Relaxed structures from a DFT study of Zn on Co's site at the prismatic ⟨a⟩ edge dislocation in Co (P63/mmc)

They can include metastable forms and reference structures, such as a clean host or a free molecule. Learned potentials proposed many of the starting structures, and made any amorphous part.

The defect in the dipole's cell (Co647Zn, net moment 1070.6 μB), relaxed in RPBE with the first 420 atoms held:
648
Lattice="34.2018 0 0 1.196 26.1624 0 0 0 8.156" pbc="T T T"
Co 23.13 1.136 0.001
Co 25.724 1.114 0.001
Co 20.522 1.218 0.001
Co 28.325 1.156 0.001
Co 30.947 1.248 0.001
Co 17.907 1.325 0.001
Co 15.282 1.448 0.001
Co 33.582 1.363 0.001
Co 12.645 1.569 0.001
Co 10.004 1.654 0.001
Co 21.863 3.33 0.001
Co 24.433 3.286 0.001
Co 27.003 3.29 0.001
Co 29.584 3.343 0.001
Co 19.279 3.416 0.001
Co 32.184 3.433 0.001
Co 0.604 3.548 0.001
Co 16.681 3.523 0.001
Co 14.055 3.643 0.001
Co 3.256 3.677 0.001
Co 5.948 3.788 0.001
Co 8.689 3.794 0.001
Co 11.393 3.764 0.001
Co 20.625 5.539 0.001
Co 23.17 5.476 0.001
Co 25.712 5.454 0
Co 28.258 5.478 0
Co 30.814 5.542 0
Co 18.069 5.632 0.001
Co 33.387 5.639 0
Co 15.489 5.74 0.001
Co 1.791 5.756 0
Co 4.462 5.893 0
Co 12.86 5.859 0.001
Co 7.307 5.96 0.001
Co 10.089 5.976 0.001
Co 24.451 7.643 0
Co 26.961 7.641 0
Co 21.945 7.691 0.001
Co 29.471 7.686 0
Co 19.448 7.778 0.001
Co 31.973 7.774 0
Co 16.964 7.889 0.001
Co 34.456 7.896 0.001
Co 14.511 8.026 0.001
Co 2.693 8.055 0.001
Co 12.108 8.194 0.001
Co 5.075 8.252 0.001
Co 7.418 8.374 0.002
Co 9.756 8.363 0.001
Co 25.699 9.824 0
Co 28.177 9.848 0
Co 20.755 9.941 0.001
Co 23.222 9.857 0
Co 30.647 9.928 0
Co 33.101 10.05 0.001
Co 18.301 10.056 0.001
Co 1.332 10.203 0.001
Co 15.864 10.191 0.001
Co 13.442 10.341 0.001
Co 24.464 12.03 0
Co 26.921 12.021 0
Co 22.016 12.106 0.001
Co 29.372 12.085 0
Co 19.579 12.227 0.001
Co 31.811 12.207 0.001
Co 17.148 12.363 0.001
Co 25.688 14.207 0
Co 28.122 14.243 0
Co 23.255 14.27 0
Co 20.83 14.395 0.001
Co 30.55 14.361 0
Co 18.404 14.535 0.001
Co 24.494 16.426 0
Co 26.886 16.402 0
Co 29.284 16.504 0
Co 22.092 16.554 0.001
Co 19.679 16.699 0.001
Co 17.246 16.829 0.001
Co 23.391 18.729 0.001
Co 25.705 18.685 0
Co 28.006 18.699 0
Co 30.348 18.81 0.001
Co 21.021 18.854 0.001
Co 18.587 18.973 0.001
Co 22.736 20.983 0.001
Co 25.505 20.987 0.001
Co 28.481 20.964 0.001
Co 31.164 21.04 0.001
Co 20.099 21.076 0.001
Co 17.513 21.182 0.001
Co 24.211 23.03 0.001
Co 26.966 22.966 0.001
Co 21.553 23.127 0.001
Co 29.68 23.074 0.001
Co 18.925 23.246 0.001
Co 32.335 23.191 0.001
Co 16.319 23.366 0.001
Co 25.616 25.117 0.001
Co 28.252 25.14 0.001
Co 22.968 25.197 0.001
Co 30.901 25.236 0.001
Co 20.338 25.301 0.001
Co 17.711 25.425 0.001
Co 33.546 25.354 0.001
Co 15.089 25.548 0.001
Co 21.805 0.52 2.04
Co 24.421 0.459 2.04
Co 27.035 0.479 2.04
Co 19.189 0.621 2.04
Co 29.657 0.562 2.04
Co 16.566 0.744 2.04
Co 32.291 0.679 2.04
Co 13.939 0.867 2.04
Co 11.309 0.97 2.04
Co 23.138 2.623 2.04
Co 25.718 2.604 2.04
Co 28.304 2.644 2.04
Co 20.552 2.698 2.04
Co 30.901 2.732 2.04
Co 17.96 2.802 2.04
Co 33.513 2.845 2.04
Co 15.352 2.922 2.04
Co 1.942 2.969 2.04
Co 12.724 3.042 2.04
Co 4.597 3.087 2.04
Co 10.064 3.137 2.04
Co 7.308 3.195 2.04
Co 21.884 4.802 2.04
Co 24.435 4.759 2.039
Co 26.988 4.764 2.04
Co 29.547 4.817 2.04
Co 19.329 4.884 2.04
Co 32.116 4.905 2.04
Co 0.498 5.011 2.04
Co 16.766 4.986 2.04
Co 3.113 5.12 2.04
Co 14.178 5.092 2.04
Co 5.794 5.2 2.04
Co 8.76 5.176 2.04
Co 11.54 5.184 2.04
Co 23.183 6.936 2.039
Co 25.704 6.915 2.039
Co 28.227 6.94 2.039
Co 20.671 6.998 2.04
Co 30.746 7.003 2.039
Co 18.172 7.089 2.04
Co 33.251 7.098 2.04
Co 1.523 7.213 2.04
Co 15.695 7.195 2.04
Co 3.937 7.349 2.04
Co 13.263 7.314 2.04
Co 10.896 7.438 2.04
Co 6.281 7.463 2.041
Co 8.582 7.479 2.041
Co 21.96 9.141 2.04
Co 24.448 9.093 2.039
Co 26.944 9.091 2.039
Co 29.437 9.137 2.039
Co 19.489 9.227 2.04
Co 31.914 9.225 2.04
Co 17.037 9.339 2.04
Co 34.367 9.346 2.04
Co 2.593 9.495 2.04
Co 14.605 9.47 2.04
Co 12.192 9.616 2.04
Co 23.212 11.297 2.04
Co 25.688 11.263 2.039
Co 28.169 11.288 2.039
Co 20.752 11.383 2.04
Co 30.635 11.369 2.039
Co 18.31 11.501 2.04
Co 33.081 11.494 2.04
Co 15.879 11.634 2.04
Co 26.918 13.445 2.039
Co 21.997 13.539 2.04
Co 24.45 13.456 2.039
Co 29.378 13.515 2.039
Co 31.818 13.644 2.04
Co 19.564 13.668 2.04
Co 17.136 13.806 2.04
Co 25.687 15.6 2.039
Co 28.112 15.644 2.039
Co 23.259 15.68 2.039
Co 20.842 15.829 2.04
Co 30.534 15.785 2.04
Co 18.42 15.979 2.04
Co 24.53 17.805 2.039
Co 26.868 17.79 2.039
Co 29.211 17.906 2.04
Co 22.177 17.977 2.04
Co 19.773 18.144 2.04
Co 24.181 20.189 2.04
Co 26.966 20.205 2.04
Co 21.416 20.31 2.04
Co 29.812 20.266 2.04
Co 18.789 20.428 2.04
Co 22.882 22.404 2.04
Co 25.585 22.369 2.04
Co 28.327 22.375 2.04
Co 20.222 22.526 2.04
Co 31.02 22.483 2.04
Co 17.597 22.646 2.04
Co 24.272 24.513 2.04
Co 26.94 24.482 2.04
Co 21.631 24.599 2.04
Co 29.596 24.552 2.04
Co 18.995 24.721 2.04
Co 32.25 24.669 2.04
Co 16.37 24.843 2.04
Co 23.13 1.136 4.079
Co 25.724 1.114 4.079
Co 20.522 1.218 4.079
Co 28.325 1.156 4.079
Co 30.947 1.248 4.079
Co 17.907 1.325 4.079
Co 15.282 1.448 4.079
Co 33.582 1.363 4.079
Co 12.645 1.569 4.079
Co 10.004 1.654 4.079
Co 21.863 3.33 4.079
Co 24.433 3.286 4.079
Co 27.003 3.29 4.079
Co 29.584 3.343 4.079
Co 19.279 3.416 4.079
Co 32.184 3.433 4.079
Co 0.604 3.548 4.078
Co 16.681 3.523 4.079
Co 14.055 3.643 4.079
Co 3.256 3.677 4.079
Co 5.948 3.788 4.079
Co 8.689 3.794 4.079
Co 11.393 3.764 4.079
Co 20.625 5.539 4.079
Co 23.17 5.476 4.079
Co 25.712 5.454 4.078
Co 28.258 5.478 4.078
Co 30.814 5.542 4.078
Co 18.069 5.632 4.079
Co 33.387 5.639 4.078
Co 15.489 5.74 4.079
Co 1.791 5.756 4.078
Co 4.462 5.893 4.078
Co 12.86 5.859 4.079
Co 7.307 5.96 4.079
Co 10.089 5.976 4.079
Co 24.451 7.643 4.078
Co 26.961 7.641 4.078
Co 21.945 7.691 4.079
Co 29.471 7.686 4.078
Co 19.448 7.778 4.079
Co 31.973 7.774 4.078
Co 16.964 7.889 4.079
Co 34.456 7.897 4.079
Co 14.511 8.026 4.079
Co 2.693 8.055 4.079
Co 12.108 8.194 4.079
Co 5.075 8.252 4.079
Co 7.418 8.374 4.08
Co 9.756 8.363 4.079
Co 25.699 9.824 4.078
Co 28.177 9.848 4.078
Co 20.755 9.941 4.079
Co 23.222 9.857 4.078
Co 30.647 9.928 4.078
Co 33.101 10.05 4.079
Co 18.301 10.056 4.079
Co 1.332 10.203 4.079
Co 15.864 10.191 4.079
Co 13.442 10.341 4.079
Co 24.464 12.03 4.078
Co 26.921 12.021 4.078
Co 22.016 12.106 4.079
Co 29.372 12.085 4.078
Co 19.579 12.227 4.079
Co 31.811 12.207 4.079
Co 17.148 12.363 4.079
Co 25.688 14.207 4.078
Co 28.122 14.243 4.078
Co 23.255 14.27 4.078
Co 20.83 14.395 4.079
Co 30.55 14.361 4.078
Co 18.404 14.535 4.079
Co 24.494 16.426 4.078
Co 26.886 16.402 4.078
Co 29.284 16.504 4.078
Co 22.092 16.554 4.079
Co 19.679 16.699 4.079
Co 17.246 16.829 4.079
Co 23.391 18.729 4.079
Co 25.705 18.685 4.078
Co 28.006 18.699 4.078
Co 30.348 18.81 4.079
Co 21.021 18.854 4.079
Co 18.587 18.973 4.079
Co 22.736 20.983 4.079
Co 25.505 20.987 4.079
Co 28.481 20.964 4.079
Co 31.164 21.04 4.079
Co 20.099 21.076 4.079
Co 17.513 21.182 4.079
Co 24.211 23.03 4.079
Co 26.966 22.966 4.079
Co 21.553 23.127 4.079
Co 29.68 23.074 4.079
Co 18.925 23.246 4.079
Co 32.335 23.191 4.079
Co 16.319 23.366 4.079
Co 25.616 25.117 4.079
Co 28.252 25.14 4.079
Co 22.968 25.197 4.079
Co 30.901 25.236 4.079
Co 20.338 25.301 4.079
Co 17.711 25.425 4.079
Co 33.546 25.354 4.079
Co 15.089 25.548 4.079
Co 21.805 0.52 6.118
Co 24.421 0.459 6.118
Co 27.035 0.479 6.118
Co 19.189 0.621 6.118
Co 29.657 0.562 6.118
Co 16.566 0.744 6.118
Co 32.291 0.679 6.118
Co 13.939 0.867 6.118
Co 11.309 0.97 6.118
Co 23.138 2.623 6.118
Co 25.718 2.604 6.118
Co 28.304 2.644 6.118
Co 20.552 2.698 6.118
Co 30.901 2.732 6.118
Co 17.96 2.802 6.118
Co 33.513 2.845 6.118
Co 15.352 2.922 6.118
Co 1.942 2.969 6.118
Co 12.724 3.042 6.118
Co 4.597 3.087 6.118
Co 10.064 3.137 6.118
Co 7.308 3.195 6.118
Co 21.884 4.802 6.118
Co 24.435 4.759 6.117
Co 26.988 4.764 6.118
Co 29.547 4.817 6.118
Co 19.329 4.884 6.118
Co 32.116 4.905 6.118
Co 0.498 5.011 6.118
Co 16.766 4.986 6.118
Co 3.113 5.12 6.118
Co 14.178 5.092 6.118
Co 5.794 5.2 6.118
Co 8.76 5.176 6.118
Co 11.54 5.184 6.118
Co 23.183 6.936 6.117
Co 25.704 6.915 6.117
Co 28.227 6.94 6.117
Co 20.671 6.998 6.118
Co 30.746 7.003 6.117
Co 18.172 7.089 6.118
Co 33.251 7.098 6.118
Co 1.523 7.213 6.118
Co 15.695 7.195 6.118
Co 3.937 7.349 6.118
Co 13.263 7.314 6.118
Co 10.896 7.438 6.118
Co 6.281 7.463 6.119
Co 8.582 7.479 6.119
Co 21.96 9.141 6.118
Co 24.448 9.093 6.117
Co 26.944 9.091 6.117
Co 29.437 9.137 6.117
Co 19.489 9.227 6.118
Co 31.914 9.225 6.118
Co 17.037 9.339 6.118
Co 34.367 9.346 6.118
Co 2.593 9.495 6.118
Co 14.605 9.47 6.118
Co 12.192 9.616 6.118
Co 23.212 11.297 6.118
Co 25.688 11.263 6.117
Co 28.169 11.288 6.117
Co 20.752 11.383 6.118
Co 30.635 11.369 6.117
Co 18.31 11.501 6.118
Co 33.081 11.494 6.118
Co 15.879 11.634 6.118
Co 26.918 13.445 6.117
Co 21.997 13.539 6.118
Co 24.45 13.456 6.117
Co 29.378 13.515 6.117
Co 31.818 13.644 6.118
Co 19.564 13.668 6.118
Co 17.136 13.806 6.118
Co 25.687 15.6 6.117
Co 28.112 15.644 6.117
Co 23.259 15.68 6.117
Co 20.842 15.829 6.118
Co 30.534 15.785 6.118
Co 18.42 15.979 6.118
Co 24.53 17.805 6.117
Co 26.868 17.79 6.117
Co 29.211 17.906 6.117
Co 22.177 17.977 6.118
Co 19.773 18.144 6.118
Co 24.181 20.189 6.118
Co 26.966 20.205 6.118
Co 21.416 20.31 6.118
Co 29.812 20.266 6.118
Co 18.789 20.428 6.118
Co 22.882 22.404 6.118
Co 25.585 22.369 6.118
Co 28.327 22.375 6.118
Co 20.222 22.526 6.118
Co 31.02 22.483 6.118
Co 17.597 22.646 6.118
Co 24.272 24.513 6.118
Co 26.94 24.482 6.118
Co 21.631 24.599 6.118
Co 29.596 24.552 6.118
Co 18.995 24.721 6.118
Co 32.25 24.669 6.118
Co 16.37 24.843 6.118
Co 2.026 1.491 0.001
Co 4.681 1.609 0.001
Co 7.336 1.68 0.001
Co 3.75 10.372 0.001
Co 6.171 10.515 0.001
Co 11.025 10.487 0.001
Co 8.598 10.563 0.001
Co 34.24 12.358 0.001
Co 2.465 12.514 0.001
Co 14.72 12.501 0.001
Co 4.904 12.643 0.001
Co 12.286 12.628 0.001
Co 7.365 12.713 0.002
Co 9.834 12.708 0.001
Co 32.973 14.515 0.001
Co 1.202 14.665 0.001
Co 15.973 14.668 0.001
Co 3.647 14.791 0.002
Co 13.531 14.785 0.001
Co 6.112 14.866 0.003
Co 8.595 14.893 0.003
Co 11.071 14.869 0.002
Co 31.691 16.664 0.001
Co 34.117 16.813 0.001
Co 2.368 16.935 0.002
Co 14.795 16.94 0.001
Co 12.323 17.025 0.001
Co 7.337 17.056 0.033
Co 32.758 18.947 0.001
Co 1.028 19.063 0
Co 16.111 19.08 0.001
Co 3.526 19.161 0.003
Co 6.037 19.232 0.034
Co 11.107 19.232 0.003
Co 13.613 19.17 0
Co 8.593 19.258 0.033
Co 33.778 21.15 0.001
Co 2.157 21.259 0.002
Co 14.953 21.285 0.001
Co 4.723 21.351 0.003
Co 9.853 21.412 0.004
Co 12.401 21.368 0.002
Co 34.963 23.317 0.001
Co 3.374 23.432 0
Co 5.974 23.518 0.002
Co 11.143 23.546 0
Co 13.729 23.472 0.001
Co 8.561 23.56 0.002
Co 1.984 25.483 0.001
Co 4.62 25.6 0.001
Co 12.474 25.648 0.001
Co 7.243 25.684 0.001
Co 9.857 25.706 0.001
Co 0.73 0.806 2.04
Co 3.376 0.925 2.04
Co 6.025 1.021 2.04
Co 8.661 1.047 2.04
Co 5.001 9.655 2.04
Co 9.791 9.74 2.04
Co 7.399 9.76 2.041
Co 1.309 11.643 2.04
Co 3.733 11.797 2.04
Co 13.454 11.773 2.04
Co 6.16 11.916 2.04
Co 11.029 11.897 2.04
Co 8.596 11.956 2.04
Co 34.245 13.8 2.04
Co 14.706 13.942 2.04
Co 2.472 13.953 2.04
Co 4.909 14.074 2.04
Co 7.362 14.138 2.04
Co 9.82 14.134 2.04
Co 12.268 14.062 2.04
Co 32.951 15.956 2.04
Co 1.182 16.108 2.04
Co 15.982 16.112 2.04
Co 3.636 16.234 2.04
Co 13.529 16.227 2.04
Co 6.104 16.31 2.04
Co 8.584 16.336 2.04
Co 11.06 16.31 2.04
Co 31.59 18.103 2.04
Co 17.319 18.279 2.04
Co 34.026 18.262 2.04
Co 2.305 18.386 2.04
Co 14.836 18.39 2.04
Co 4.805 18.477 2.04
Co 7.32 18.524 2.039
Co 9.835 18.524 2.04
Co 12.339 18.475 2.04
Co 32.485 20.404 2.04
Co 16.211 20.536 2.04
Co 35.09 20.522 2.04
Co 3.46 20.622 2.04
Co 13.657 20.628 2.04
Co 6.018 20.688 2.04
Co 8.572 20.713 2.04
Co 11.115 20.692 2.04
Co 33.672 22.612 2.04
Co 2.091 22.73 2.04
Co 4.692 22.822 2.04
Co 12.418 22.838 2.04
Co 15 22.752 2.04
Co 7.276 22.871 2.04
Co 9.848 22.882 2.04
Co 34.895 24.798 2.04
Co 3.329 24.915 2.04
Co 5.953 25.006 2.04
Co 11.149 25.031 2.04
Co 13.757 24.951 2.04
Co 8.554 25.05 2.04
Co 7.337 17.056 4.046
Co 6.037 19.232 4.045
Co 8.593 19.257 4.046
Co 2.026 1.491 4.079
Co 4.681 1.609 4.079
Co 7.336 1.68 4.079
Co 3.75 10.372 4.079
Co 6.171 10.515 4.08
Co 11.025 10.487 4.079
Co 8.598 10.563 4.08
Co 34.239 12.358 4.079
Co 2.465 12.514 4.079
Co 14.72 12.501 4.079
Co 4.904 12.643 4.08
Co 12.286 12.628 4.079
Co 7.365 12.713 4.078
Co 9.834 12.708 4.08
Co 32.973 14.515 4.079
Co 1.202 14.665 4.079
Co 15.973 14.668 4.079
Co 3.647 14.791 4.078
Co 13.531 14.785 4.079
Co 6.112 14.866 4.077
Co 8.595 14.893 4.077
Co 11.071 14.869 4.078
Co 31.691 16.664 4.079
Co 34.117 16.813 4.079
Co 2.368 16.935 4.078
Co 14.795 16.94 4.079
Co 4.842 17.023 4.085
Co 12.323 17.025 4.078
Co 9.836 17.071 4.084
Co 32.758 18.947 4.079
Co 1.028 19.063 4.079
Co 16.111 19.08 4.079
Co 3.526 19.161 4.077
Co 11.106 19.233 4.077
Co 13.613 19.17 4.079
Co 33.778 21.15 4.079
Co 2.157 21.259 4.078
Co 14.953 21.285 4.079
Co 4.723 21.351 4.076
Co 7.291 21.4 4.086
Co 9.853 21.412 4.076
Co 12.401 21.368 4.078
Co 34.963 23.317 4.079
Co 3.374 23.432 4.079
Co 5.974 23.518 4.078
Co 11.143 23.546 4.08
Co 13.729 23.472 4.079
Co 8.561 23.56 4.078
Co 1.984 25.483 4.079
Co 4.62 25.6 4.079
Co 12.474 25.648 4.079
Co 7.243 25.684 4.079
Co 9.857 25.706 4.079
Co 0.73 0.807 6.118
Co 3.376 0.926 6.118
Co 6.025 1.022 6.118
Co 8.662 1.049 6.118
Co 5 9.653 6.118
Co 9.791 9.739 6.118
Co 7.399 9.759 6.119
Co 1.309 11.643 6.118
Co 3.732 11.796 6.118
Co 13.455 11.773 6.118
Co 6.16 11.916 6.118
Co 11.03 11.895 6.118
Co 8.597 11.956 6.118
Co 34.245 13.8 6.118
Co 14.706 13.942 6.118
Co 2.471 13.952 6.118
Co 4.908 14.074 6.118
Co 7.362 14.128 6.118
Co 9.821 14.134 6.118
Co 12.268 14.062 6.118
Co 32.95 15.955 6.118
Co 1.18 16.109 6.118
Co 15.983 16.112 6.118
Co 3.629 16.229 6.118
Co 13.53 16.227 6.118
Co 6.098 16.282 6.118
Co 8.591 16.309 6.118
Co 11.067 16.305 6.118
Co 31.59 18.103 6.118
Co 17.319 18.279 6.118
Co 34.024 18.262 6.118
Co 2.304 18.386 6.118
Co 14.838 18.39 6.118
Co 4.778 18.482 6.118
Zn 7.32 18.527 6.118
Co 9.863 18.529 6.118
Co 12.34 18.475 6.118
Co 32.484 20.404 6.118
Co 16.212 20.536 6.118
Co 35.09 20.522 6.118
Co 3.452 20.625 6.118
Co 13.658 20.628 6.118
Co 5.995 20.71 6.118
Co 8.594 20.736 6.118
Co 11.122 20.696 6.118
Co 33.672 22.613 6.118
Co 2.091 22.73 6.118
Co 4.692 22.823 6.118
Co 12.418 22.839 6.118
Co 15 22.752 6.118
Co 7.276 22.881 6.118
Co 9.848 22.883 6.118
Co 34.894 24.799 6.118
Co 3.326 24.917 6.118
Co 5.952 25.007 6.118
Co 11.15 25.034 6.118
Co 13.757 24.952 6.118
Co 8.555 25.051 6.118
Co 7.291 21.4 8.149
Co 4.842 17.023 8.151
Co 9.836 17.071 8.151

The defect in the perfect supercell (Co255Zn, net moment 421.2 μB), relaxed in RPBE with the first 38 atoms held:
256
Lattice="20.1267 0 0 10.0633 17.4302 0 0 0 8.156" pbc="T T T"
Co 10.063 1.453 0
Co 10.063 5.81 0
Co 8.805 7.989 0
Co 11.321 7.989 0
Co 15.095 10.168 0
Co 25.159 10.168 0
Co 18.869 12.346 0
Co 21.385 12.346 0
Co 20.127 14.525 0
Co 10.063 2.905 2.039
Co 10.063 7.263 2.039
Co 6.29 9.441 2.039
Co 13.837 9.441 2.039
Co 17.611 11.62 2.039
Co 20.127 11.62 2.039
Co 22.643 11.62 2.039
Co 18.869 13.799 2.039
Co 21.385 13.799 2.039
Co 20.127 15.978 2.039
Co 10.063 1.453 4.078
Co 10.063 5.81 4.078
Co 8.805 7.989 4.078
Co 11.321 7.989 4.078
Co 15.095 10.168 4.078
Co 25.159 10.168 4.078
Co 18.869 12.346 4.078
Co 21.385 12.346 4.078
Co 20.127 14.525 4.078
Co 10.063 2.905 6.117
Co 10.063 7.263 6.117
Co 6.29 9.441 6.117
Co 13.837 9.441 6.117
Co 17.611 11.62 6.117
Co 20.127 11.62 6.117
Co 22.643 11.62 6.117
Co 18.869 13.799 6.117
Co 21.385 13.799 6.117
Co 20.127 15.978 6.117
Co 2.551 1.445 0
Co 17.58 1.447 -0.001
Co 5.037 1.454 0
Co 7.553 1.454 0
Co 12.577 1.454 0
Co 15.093 1.454 0
Co 3.782 3.636 -0.001
Co 6.293 3.632 0
Co 8.808 3.632 0
Co 11.322 3.633 0
Co 13.837 3.633 0
Co 16.348 3.636 0
Co 21.396 3.665 0.001
Co 5.034 5.812 0
Co 7.549 5.811 0
Co 12.579 5.812 0
Co 15.095 5.812 0
Co 17.61 5.814 0
Co 20.128 5.825 0
Co 22.646 5.814 0
Co 6.292 7.991 0
Co 13.837 7.99 0
Co 16.352 7.993 0
Co 18.869 7.993 0
Co 21.388 7.993 0
Co 23.904 7.993 0
Co 7.55 10.168 0
Co 10.065 10.167 0
Co 12.58 10.167 0
Co 17.611 10.17 0
Co 20.128 10.169 0
Co 22.645 10.17 0
Co 8.807 12.346 0
Co 11.324 12.346 0
Co 13.84 12.344 0
Co 16.355 12.346 0
Co 23.902 12.347 0
Co 26.417 12.344 0
Co 10.065 14.518 0
Co 12.582 14.523 0
Co 15.099 14.524 0
Co 17.614 14.525 0
Co 22.643 14.526 0
Co 25.159 14.524 0
Co 27.675 14.523 0
Co 13.85 16.698 0
Co 16.358 16.704 0
Co 18.872 16.704 0
Co 21.385 16.705 0
Co 23.9 16.705 0
Co 26.407 16.699 0
Co 28.911 16.68 0.001
Co 3.781 0.722 2.04
Co 6.291 0.725 2.038
Co 8.804 0.725 2.039
Co 11.318 0.726 2.039
Co 13.832 0.726 2.039
Co 16.342 0.722 2.042
Co 2.516 2.905 2.032
Co 5.03 2.904 2.039
Co 7.546 2.904 2.039
Co 12.577 2.905 2.039
Co 15.092 2.905 2.04
Co 17.607 2.906 2.034
Co 3.772 5.083 2.039
Co 6.288 5.083 2.039
Co 8.803 5.083 2.039
Co 11.319 5.084 2.039
Co 13.834 5.084 2.039
Co 16.35 5.084 2.04
Co 18.865 5.093 2.041
Co 21.384 5.092 2.04
Co 5.03 7.262 2.039
Co 7.546 7.261 2.039
Co 12.577 7.262 2.039
Co 15.093 7.263 2.039
Co 17.608 7.265 2.038
Co 20.125 7.268 2.04
Co 22.642 7.264 2.038
Co 8.804 9.44 2.039
Co 11.32 9.44 2.039
Co 16.351 9.442 2.039
Co 18.867 9.443 2.039
Co 21.384 9.443 2.039
Co 23.899 9.441 2.039
Co 7.546 11.619 2.039
Co 10.062 11.618 2.039
Co 12.578 11.618 2.039
Co 15.095 11.618 2.039
Co 25.157 11.618 2.039
Co 8.804 13.797 2.04
Co 11.32 13.797 2.04
Co 13.837 13.795 2.038
Co 16.353 13.796 2.039
Co 23.898 13.797 2.039
Co 26.413 13.795 2.039
Co 10.062 15.974 2.033
Co 12.585 15.97 2.041
Co 15.098 15.973 2.04
Co 17.612 15.976 2.039
Co 22.64 15.977 2.039
Co 25.152 15.974 2.04
Co 27.665 15.97 2.041
Co 1.271 0.717 2.07
Co 18.852 0.716 2.07
Co 20.125 2.922 2.07
Co 2.522 1.452 4.078
Co 5.037 1.453 4.078
Co 7.55 1.454 4.078
Co 12.579 1.455 4.078
Co 15.093 1.454 4.078
Co 17.609 1.453 4.078
Co 20.129 1.454 4.079
Co 3.775 3.632 4.078
Co 6.292 3.633 4.078
Co 8.807 3.632 4.078
Co 11.323 3.633 4.078
Co 13.839 3.633 4.078
Co 16.356 3.632 4.078
Co 18.87 3.638 4.078
Co 21.387 3.637 4.077
Co 5.034 5.811 4.078
Co 7.549 5.811 4.078
Co 12.58 5.812 4.078
Co 15.096 5.812 4.078
Co 17.611 5.814 4.078
Co 20.128 5.817 4.078
Co 22.646 5.814 4.078
Co 6.291 7.99 4.078
Co 13.838 7.99 4.078
Co 16.353 7.991 4.078
Co 18.869 7.992 4.078
Co 21.387 7.993 4.078
Co 23.903 7.99 4.078
Co 7.55 10.169 4.078
Co 10.065 10.168 4.078
Co 12.58 10.168 4.078
Co 17.612 10.169 4.078
Co 20.128 10.169 4.078
Co 22.645 10.17 4.078
Co 8.808 12.347 4.078
Co 11.323 12.347 4.078
Co 13.839 12.346 4.078
Co 16.355 12.346 4.078
Co 23.902 12.347 4.078
Co 26.418 12.346 4.078
Co 10.066 14.527 4.078
Co 12.583 14.523 4.078
Co 15.098 14.524 4.078
Co 17.613 14.526 4.078
Co 22.644 14.526 4.078
Co 25.159 14.525 4.078
Co 27.675 14.524 4.078
Co 11.327 16.702 4.078
Co 13.844 16.702 4.078
Co 16.358 16.704 4.078
Co 18.872 16.704 4.078
Co 21.386 16.705 4.078
Co 23.9 16.705 4.078
Co 26.414 16.703 4.078
Co 28.931 16.702 4.078
Co 1.272 0.716 6.083
Co 3.781 0.722 6.114
Co 6.291 0.725 6.117
Co 8.805 0.725 6.117
Co 11.318 0.726 6.117
Co 13.832 0.726 6.117
Co 16.342 0.722 6.115
Co 18.851 0.717 6.086
Co 2.516 2.905 6.121
Co 5.03 2.904 6.116
Co 7.547 2.904 6.117
Co 12.577 2.905 6.117
Co 15.092 2.905 6.116
Co 17.607 2.905 6.123
Co 20.124 2.922 6.082
Co 3.772 5.083 6.116
Co 6.288 5.083 6.117
Co 8.803 5.083 6.117
Co 11.319 5.084 6.117
Co 13.834 5.084 6.117
Co 16.35 5.084 6.116
Co 18.865 5.093 6.115
Co 21.384 5.093 6.114
Co 5.03 7.262 6.117
Co 7.546 7.261 6.117
Co 12.577 7.262 6.117
Co 15.093 7.263 6.117
Co 17.608 7.265 6.117
Co 20.125 7.268 6.116
Co 22.642 7.264 6.117
Co 8.804 9.44 6.117
Co 11.32 9.44 6.117
Co 16.351 9.442 6.117
Co 18.867 9.443 6.117
Co 21.384 9.443 6.117
Co 23.899 9.441 6.117
Co 7.546 11.619 6.117
Co 10.062 11.618 6.117
Co 12.578 11.618 6.117
Co 15.095 11.618 6.117
Co 25.157 11.618 6.117
Co 8.804 13.797 6.116
Co 11.32 13.797 6.116
Co 13.837 13.795 6.117
Co 16.353 13.796 6.117
Co 23.898 13.797 6.117
Co 26.413 13.795 6.117
Co 10.062 15.974 6.122
Co 12.585 15.97 6.115
Co 15.098 15.974 6.116
Co 17.612 15.976 6.117
Co 22.64 15.977 6.117
Co 25.152 15.974 6.116
Co 27.665 15.971 6.114
Zn 20.129 1.453 8.154
Co 18.861 3.665 8.155
Co 11.348 16.68 8.155
